Relaxed structures: amorphous Si57Ca17Li14Ti12 oxide

A learned potential made each cell by melting and quenching, and DFT then relaxed it at 0 K.

A cell of the glass, with its volume free (Ca6Li6O63Si22Ti5), relaxed in r2SCAN+rVV10:
102
Lattice="11.1252 0 0 0 11.1252 0 0 0 11.1252" pbc="T T T"
Si 8.304 10.492 0.016
O 1.874 0.547 0.246
O 7.071 9.427 0.286
O 3.809 2.481 0.365
Si 0.638 4.994 0.406
Si 3.551 4.104 0.456
O 3.752 10.093 0.48
Si 6.9 7.798 0.594
O 1.221 9.065 0.566
Si 1.921 7.543 0.689
Ca 10.949 1.406 0.779
O 7.062 3.173 0.758
O 5.302 7.652 0.917
O 0.731 6.477 1.043
O 9.424 10.79 1.107
Ti 3.713 0.815 1.173
O 0.197 3.878 1.487
O 5.438 0.309 1.798
O 3.541 4.651 1.955
O 2.858 7.642 2.005
O 7.708 7.552 1.987
Li 10.847 9.656 1.961
O 9.328 2.266 2.321
Si 4.437 7.754 2.314
Ti 7.335 3.247 2.631
O 0.427 0.284 2.777
O 2.992 0.972 2.753
Ti 10.098 3.725 2.898
O 8.531 4.603 3.007
O 5.813 4.058 3.074
O 4.725 9.15 3.07
Si 5.639 10.483 3.13
O 4.861 6.507 3.246
O 7.179 9.873 3.185
Si 4.438 4.932 3.312
Si 8.068 8.476 3.266
O 9.585 8.975 3.296
Ca 9.192 0.234 3.49
Si 1.752 0.431 3.675
O 7.315 1.808 3.811
O 2.233 10.19 4.39
O 5.352 0.241 4.457
O 10.87 3.421 4.492
Li 10.305 7.778 4.526
O 3.701 4.489 4.623
O 7.869 7.539 4.611
O 1.712 1.64 4.807
O 10.361 0.904 5.323
Ti 6.657 1.198 5.417
Si 0.227 2.133 5.362
O 0.385 8.615 5.447
Si 1.818 9.226 5.641
O 7.784 10.852 5.641
O 5.579 7.716 5.86
Si 7.119 7.291 6.047
O 3.027 8.229 6.015
Li 10.731 10.337 6.006
Ca 3.689 2.983 6.057
O 7.318 2.786 6.265
O 0.601 2.755 6.806
O 7.47 5.906 6.807
O 5.242 1.297 6.908
Si 4.423 8.303 6.851
O 1.573 10.307 6.897
Si 7.983 10.057 7.043
O 7.782 8.431 7.06
O 4.658 9.885 7.187
O 9.541 10.22 7.43
Ti 7.089 4.039 7.499
O 5.351 4.186 7.561
Si 5.369 0.007 7.933
O 2.676 3.659 8.134
O 6.964 10.739 8.079
Si 1.408 2.686 8.187
O 4.404 7.505 8.221
O 2.116 1.228 8.411
O 9.033 4.391 8.446
Si 1.621 10.812 8.404
O 10.571 8.08 8.74
Ca 8.83 6.729 8.818
Si 10.181 9.594 8.826
Ca 3.385 5.725 8.919
O 0.167 10.76 9.146
Ca 4.644 2.639 9.178
O 0.254 2.907 9.3
O 6.923 2.952 9.282
O 4.873 0.394 9.397
O 2.492 9.87 9.397
Si 10.011 3.772 9.542
Li 3.9 8.442 9.729
O 8.968 9.805 9.858
O 10.59 5.063 10.386
O 9.263 2.673 10.518
O 4.615 4.672 10.524
O 2.696 7.219 10.482
Si 7.643 2.364 10.597
O 7.352 6.778 10.578
O 7.486 0.752 10.788
O 2.064 4.471 10.935
Li 6.409 5.058 10.909
Si 2.248 10.151 11.004
Li 5.629 10.663 10.95

A cell of the glass, with its volume free (Ca7Li4O61Si22Ti4), relaxed in r2SCAN+rVV10:
98
Lattice="11.0397 0 0 0 11.0397 0 0 0 11.0397" pbc="T T T"
O 1.236 8.405 0.035
Ca 10.226 4.093 0.274
O 0.933 2.541 0.382
Ca 3.284 7.22 0.387
Li 4.995 4.673 0.524
Li 5.083 9.957 0.494
O 1.593 0.01 0.761
O 5.198 8.114 0.76
O 4.501 2.793 1.085
O 7.69 7.281 1.075
Si 5.357 1.384 1.221
Si 1.054 1.375 1.495
O 4.375 0.205 1.632
Si 6.487 8.208 1.686
O 6.901 9.79 1.794
O 10.086 9.447 1.893
O 10.323 5.384 2.086
Ca 0.142 7.635 2.086
O 6.644 1.4 2.205
O 4.123 5.138 2.179
O 10.769 0.971 2.307
O 2.272 7.048 2.355
O 2.238 1.885 2.513
Ti 3.346 3.351 2.713
Si 10.044 10.643 2.912
Si 7.03 10.993 2.932
Si 3.057 5.929 3.163
O 6.176 7.641 3.165
O 8.574 0.116 3.364
O 2.218 4.552 3.558
Ca 3.89 0.206 3.804
Ti 9.824 5.38 3.753
O 8.119 5.971 3.87
O 4.339 2.661 4.049
O 6.059 10.771 4.179
Si 7.146 7.161 4.347
O 10.799 10.164 4.327
O 10.794 6.807 4.396
O 3.746 6.556 4.486
O 9.922 3.843 4.728
O 8.044 8.438 4.815
O 0.155 1.562 5.01
O 2.234 10.83 5.057
Si 0.712 0.042 5.288
O 6.216 6.599 5.529
Li 6.646 0.635 5.667
Si 10.354 2.694 5.747
Si 4.482 2.977 5.667
Si 4.694 6.142 5.721
O 4.647 4.556 5.944
Ti 10.975 7.445 6.116
O 5.698 2.145 6.207
O 2.992 2.572 6.241
Si 8.309 9.168 6.23
O 8.347 10.799 6.291
O 1.642 8.007 6.527
O 9.094 2.328 6.711
Li 7.193 3.164 6.75
O 0.416 3.372 6.829
O 9.722 8.609 6.809
O 0.321 10.909 6.895
O 4.113 6.91 7.017
O 7.043 8.754 7.183
Si 1.9 2.96 7.327
O 10.694 6.222 7.299
Si 2.891 7.817 7.506
O 3.467 9.312 7.849
Ti 8.695 0.661 7.908
O 7.426 4.565 7.979
O 2.498 4.161 8.245
Ca 9.663 4.42 8.22
O 7.049 1.305 8.314
Si 0.565 0.485 8.357
O 1.712 1.687 8.381
O 4.388 0.784 8.806
O 2.335 6.955 8.837
Si 7.143 9.082 8.765
O 10.218 1.122 8.866
O 8.36 10.144 8.932
Si 4.205 10.178 8.985
Si 5.812 1.541 9.296
Si 2.128 5.355 9.324
O 5.706 9.671 9.271
O 1.011 10.298 9.31
Ca 10.818 7.424 9.367
O 5.658 3.164 9.465
Si 7.089 4.101 9.47
O 7.4 7.733 9.557
O 0.587 5.204 9.734
O 8.422 3.411 10.066
Ca 2.937 2.717 10.331
O 9.26 6.116 10.304
O 3.356 9.844 10.35
O 3.17 5.069 10.518
O 6.668 5.358 10.51
Si 7.77 6.602 10.647
Si 1.722 9.89 10.718
O 5.987 0.974 10.791

A cell of the glass, with its volume free (Ca6Li6O61Si21Ti5), relaxed in r2SCAN+rVV10:
99
Lattice="11.2943 0 0 0 11.2943 0 0 0 11.2943" pbc="T T T"
O 7.959 3.671 0.065
Si 4.381 6.935 0.643
Si 2.543 0.205 0.673
Si 5.394 1.124 0.736
O 5.008 8.477 0.721
Ti 9.15 1.844 0.778
O 2.806 7.033 1.033
O 3.821 1.051 1.149
Li 6.535 4.591 1.093
O 8.983 8.732 1.303
O 9.247 0.227 1.381
O 5.248 5.944 1.504
Ti 10.031 7.401 1.549
O 0.475 8.18 1.729
O 9.318 5.691 1.903
O 1.618 11.086 1.934
O 6.276 1.288 2.025
O 9.783 2.815 2.192
Si 1.943 7.711 2.217
Ca 10.527 10.174 2.639
O 2.793 8.939 2.838
O 7.096 4.303 2.852
Si 8.42 5.143 3.137
Li 5.24 0.379 3.405
Li 5.987 2.775 3.416
O 1.794 6.585 3.394
Si 2.216 10.396 3.378
Ca 5.587 5.862 3.667
O 9.975 8.129 3.716
Si 9.791 2.848 3.802
O 7.809 6.551 3.772
O 3.432 11.227 3.959
O 4.56 3.936 4.214
O 9.353 4.365 4.243
O 0.871 10.159 4.212
O 0.04 2.648 4.295
O 8.784 1.707 4.371
Si 8.629 7.757 4.518
O 7.564 8.978 4.66
O 6.032 1.346 4.805
Si 2.155 6.354 4.937
O 2.134 4.719 5.195
O 3.76 6.744 5.227
Li 0.094 8.761 5.156
Si 7.517 1.362 5.382
Si 3.592 3.882 5.451
Ti 0.98 2.731 5.813
O 2.891 2.476 5.909
Ca 4.014 0.293 6.031
O 9.051 7.131 5.959
O 1.236 7.197 5.951
Si 7.001 9.78 5.999
O 7.863 11.189 6.018
O 5.443 9.929 6.122
O 6.203 6.512 6.209
O 0.449 1.189 6.519
O 7.596 2.574 6.467
Si 4.658 6.257 6.538
O 4.254 4.694 6.742
O 0.122 3.956 6.909
O 10.793 9.94 7.024
Ca 10.801 6.193 7.14
O 7.666 8.875 7.225
O 2.123 10.565 7.257
O 8.242 5.004 7.439
Ti 7.745 6.806 7.407
Si 0.616 11.101 7.376
Si 8.061 3.424 7.724
O 4.151 7.147 7.82
Ca 2.163 8.409 7.76
Ti 9.263 9.54 8.138
O 9.494 2.75 8.242
Si 10.895 3.63 8.452
O 9.27 7.362 8.521
O 8.433 10.848 8.804
O 0.203 0.228 8.924
O 6.969 3.177 8.898
O 6.578 7.005 8.873
O 0.532 7.506 8.854
O 0.82 2.746 9.065
Li 9.224 1.137 9.23
O 10.542 4.965 9.186
Si 5.075 7.436 9.165
O 4.817 9.03 9.494
Si 10.462 7.632 9.687
O 10.003 9.199 9.899
Si 0.525 1.434 9.96
O 4.414 6.564 10.343
Si 7.075 2.686 10.43
O 7.886 1.287 10.649
O 10.481 1.78 10.783
O 1.737 1.098 10.921
O 5.564 2.367 10.966
Li 9.555 5.01 10.959
Si 4.638 9.677 10.995
O 10.278 6.829 11.066
Ca 8.176 10.261 11.1
O 3.109 10.184 11.164
O 5.667 10.924 11.245

A cell of the glass, with its volume free (Ca7Li6O62Si22Ti4), relaxed in r2SCAN+rVV10:
101
Lattice="11.0812 0 0 0 11.0812 0 0 0 11.0812" pbc="T T T"
Si 2.853 0.045 0.011
O 6.376 3.95 0.054
Si 6.764 2.364 0.21
O 0.273 7.197 0.153
O 8.27 1.763 0.373
O 9.981 10.975 0.362
Si 8.41 0.082 0.607
O 3.363 1.491 0.645
O 10.833 4.274 0.726
Ca 0.019 9.213 1.099
O 2.03 10.253 1.058
Ca 10.796 2.058 1.326
O 8.744 8.441 1.291
O 4.318 5.434 1.437
Si 4.569 7.039 1.416
O 6.074 2.116 1.656
Li 0.104 5.784 1.743
Ti 5.436 3.992 1.771
O 6.181 7.21 1.818
Si 3.15 1.854 2.205
O 8.092 10.853 2.208
O 3.575 7.855 2.336
O 1.642 2.124 2.59
Li 2.934 9.663 2.583
O 3.996 3.163 2.708
O 6.789 4.789 2.692
Ti 8.398 9.034 2.866
Li 7.157 1.248 3.005
O 3.715 0.52 3.056
Si 6.778 6.383 3.085
O 10.226 2.176 3.454
O 10.155 9.245 3.548
O 8.155 6.973 3.642
O 6.63 9.109 3.611
O 0.768 5.747 3.67
Li 2.56 3.889 3.887
Ca 2.581 7.063 4.202
Li 0.906 1.93 4.281
O 5.663 6.337 4.305
O 1.606 9.18 4.387
O 7.909 2.531 4.536
Si 4.257 0.639 4.567
O 5.57 1.589 4.591
Si 9.517 2.793 4.7
Si 0.075 9.386 4.832
O 9.779 4.434 4.922
Si 0.328 4.89 4.955
O 4.674 10.209 5.03
O 3.488 5.068 5.119
Si 6.182 9.528 5.064
O 1.21 3.6 5.256
O 6.117 4.05 5.39
Si 5.027 5.264 5.383
Si 6.585 2.505 5.47
O 10.968 10.861 5.53
O 3.131 1.13 5.602
O 7.26 10.631 5.569
Ca 7.971 5.751 5.682
Li 2.896 9.544 5.799
O 10.696 8.313 6
O 9.968 2.122 6.113
O 3.479 7.821 6.2
O 6.131 8.375 6.194
O 0.525 5.874 6.338
Si 10.328 0.677 6.724
O 5.363 6.029 6.802
O 6.902 1.751 6.871
Si 4.882 7.619 6.921
Si 7.431 0.189 7.059
Si 10.777 7.106 7.062
Ti 3.564 1.835 7.323
O 4.444 3.323 7.261
O 8.996 0.074 7.394
Ca 2.503 4.753 7.427
O 9.267 6.58 7.384
O 7.757 4.552 7.59
O 0.297 0.78 7.921
O 2.105 2.587 8.213
O 6.628 10.445 8.161
O 4.373 0.606 8.264
O 0.347 7.481 8.475
O 4.825 8.026 8.493
Si 8.558 5.551 8.556
Ca 5.842 4.376 8.823
Si 1.077 1.632 9.033
O 3.961 5.592 9.095
O 9.719 4.769 9.362
O 7.552 6.368 9.478
Ti 5.633 0.024 9.583
O 1.124 5.238 9.615
Si 3.976 7.111 9.567
O 2.465 7.614 9.807
O 1.838 0.524 9.902
O 6.081 1.756 9.945
O 0.177 2.66 9.906
Si 1.013 6.894 9.868
Si 10.984 4.274 10.234
O 4.23 10.417 10.555
Ca 7.145 8.059 10.794
O 7.207 10.476 10.789
O 4.786 7.488 10.936

A cell of the glass, with its volume free (Ca7Li4O63Si22Ti5), relaxed in r2SCAN+rVV10:
101
Lattice="11.0236 0 0 0 11.0236 0 0 0 11.0236" pbc="T T T"
O 4.641 2.216 0.026
O 3.888 7.159 0.189
Si 0.612 5.003 0.498
O 10.912 3.585 0.584
Li 9.36 7.508 0.771
O 6.903 1.836 0.986
Ti 9.717 2.264 1.034
Si 7.387 4.931 1.13
Si 6.948 8.053 1.063
Ca 0.612 9.787 1.063
O 8.187 9.083 1.169
O 5.908 4.39 1.428
O 7.541 6.531 1.439
O 3.082 9.818 1.425
O 0.074 1.176 1.594
Ti 5.268 2.672 1.915
O 1.101 5.642 1.893
O 5.722 8.701 1.863
O 8.455 4.048 2.041
O 10.557 7.721 2.108
O 4.87 0.701 2.373
Ca 7.078 10.804 2.42
Ca 3.803 7.799 2.483
O 8.837 1.63 2.617
Si 3.527 10.853 2.592
O 3.782 3.402 2.702
O 2.289 0.821 2.852
Si 0.359 6.663 2.936
Si 0.857 1.525 2.966
O 1.177 3.111 3.147
Si 8.101 2.932 3.234
Li 9.386 8.922 3.161
O 11.02 9.86 3.404
O 6.534 2.681 3.531
Si 2.632 3.46 3.821
O 1.639 7.291 3.781
O 10.549 5.705 3.941
O 3.685 9.915 3.958
O 7.858 9.713 4.22
O 0.098 1.207 4.336
O 2.286 4.853 4.517
O 4.053 6.786 4.482
O 8.868 3.416 4.57
Si 2.561 6.409 4.834
Si 0.16 10.654 4.761
O 3.061 2.474 5.024
Ti 10.395 4.304 5.078
Li 5.511 6.224 5.388
Si 3.16 10.165 5.495
O 1.591 10.433 5.517
Si 7.533 9.049 5.628
O 7.011 5.231 5.67
O 5.924 8.798 5.816
O 8.32 7.642 5.86
O 10.107 10.495 5.944
Ca 6.861 3.005 6.11
O 0.392 3.14 6.125
O 3.987 0.378 6.171
O 1.956 6.515 6.333
Si 3.626 1.936 6.433
O 3.433 8.882 6.44
O 9.803 5.167 6.483
O 8.51 1.604 6.712
Ti 8.144 6.009 6.712
Si 9.024 0.126 6.935
Si 4.867 8.355 6.959
O 7.838 10.006 6.974
O 4.794 2.807 7.08
O 5.06 6.749 7.186
Si 1.072 2.93 7.546
O 2.417 2.019 7.577
Li 9.33 3.026 7.658
Si 1.681 6.038 7.821
O 7.891 4.241 7.969
O 1.631 4.402 8.04
O 7.532 6.93 8.343
O 0.334 6.758 8.361
O 5.189 8.775 8.507
O 9.631 10.997 8.465
O 0 2.244 8.575
O 2.928 6.473 8.801
Ti 5.896 6.915 8.934
Ca 3.919 3.519 9.193
Si 7.055 4.117 9.322
O 5.675 5.034 9.321
O 6.595 2.551 9.42
Ca 7.964 9.484 9.44
Si 10.615 0.85 9.451
Si 10.97 7.294 9.848
O 9.871 8.389 10.066
O 0.714 0.023 10.154
O 6.18 11.009 10.241
Si 2.644 6.631 10.415
O 9.454 1.426 10.512
O 6.475 7.928 10.515
Si 6.109 1.535 10.623
O 7.888 4.586 10.642
O 1.404 7.724 10.553
O 2.059 5.088 10.708
Ca 4.582 9.441 10.691
O 10.561 5.97 10.75

A cell of the glass, with its volume free (Ca6Li6O63Si22Ti5), relaxed in r2SCAN+rVV10:
102
Lattice="11.1239 0 0 0 11.1239 0 0 0 11.1239" pbc="T T T"
Si 10.087 1.353 0.208
Si 9.866 9.55 0.293
Li 10.613 4.176 0.513
Ca 0.971 7.033 0.49
Si 2.147 1.269 0.634
O 0.522 1.433 0.645
O 5.766 9.204 0.644
O 6.475 1.422 0.919
Si 8.527 5.937 0.863
O 10.118 6.051 0.933
O 0.06 9.03 1.014
O 7.575 7.224 1.051
O 2.957 0.055 1.254
O 2.728 2.629 1.287
O 8.643 9.694 1.362
O 9.123 1.634 1.484
Si 4.713 5.388 1.5
Si 6.276 8.043 1.574
O 3.138 5.118 1.729
O 5.109 6.932 1.83
O 0.691 4.243 1.922
O 8.083 4.757 1.904
Si 7.563 1.501 2.032
Si 2.195 3.854 2.193
O 2.023 7.495 2.46
O 5.524 4.437 2.573
Ca 2.872 9.63 2.669
Si 8.042 9.824 2.831
Li 10.69 5.364 2.875
O 6.777 8.758 3.013
O 7.503 0.209 3.099
Si 7.087 4.242 3.057
O 7.37 2.649 3.223
Ca 11.012 8.425 3.249
O 9.412 6.655 3.569
O 0.897 10.432 3.552
O 2.608 3.548 3.77
Si 2.401 6.859 3.922
O 9.158 9.504 3.918
Li 4.354 4.501 4.302
O 3.754 6.181 4.309
O 0.943 6.126 4.353
O 7.283 5.001 4.468
O 4.136 9.858 4.657
O 2.186 8.226 4.827
O 1.21 1.597 4.874
Si 0.735 0.043 4.953
Li 7.358 1.081 4.964
Ti 8.6 6.249 5.019
Si 2.232 2.803 5.181
Ca 6.079 8.925 5.336
Si 2.948 9.397 5.61
O 8.019 7.839 5.732
O 10.798 8.103 5.666
Si 0.201 6.558 5.766
Ti 9.23 9.436 5.829
O 10.459 10.974 5.768
O 3.653 2.449 5.891
O 10.05 5.592 6.023
O 1.804 10.473 6.001
O 1.362 3.833 6.134
O 7.779 10.496 6.093
O 6.262 1.5 6.513
O 1.32 6.596 6.957
O 3.28 8.878 7.145
O 5.532 10.013 7.2
Ti 4.774 1.86 7.354
Si 0.843 3.412 7.614
Li 10.303 0.288 7.738
O 10.515 2.706 7.672
Ca 0.851 8.908 7.834
O 9.696 9.257 7.755
Ti 7.009 0.071 7.875
O 3.451 0.322 7.887
O 1.905 2.305 8.082
Si 4.187 9.918 8.067
O 8.509 1.27 8.285
O 8.433 4.085 8.386
O 4.823 3.323 8.452
Si 1.727 6.067 8.451
O 8.538 6.93 8.47
O 0.884 4.668 8.648
O 3.313 5.741 8.613
O 6.313 5.702 8.614
Si 2.103 0.852 8.743
Si 9.212 2.677 8.663
O 0.876 10.995 8.659
Si 8.717 8.533 8.832
O 5.759 0.834 8.873
O 7.405 9.486 8.919
Si 7.893 5.519 8.977
Ti 4.804 4.917 9.237
O 1.269 7.231 9.432
O 4.238 9.524 9.577
Li 5.895 8.782 9.954
O 2.695 1.213 10.208
O 9.798 2.567 10.23
O 9.479 8.481 10.262
O 8.13 5.319 10.544
O 9.859 11.018 10.689
Ca 4.961 0.132 11.06
O 5.001 5.029 11.063
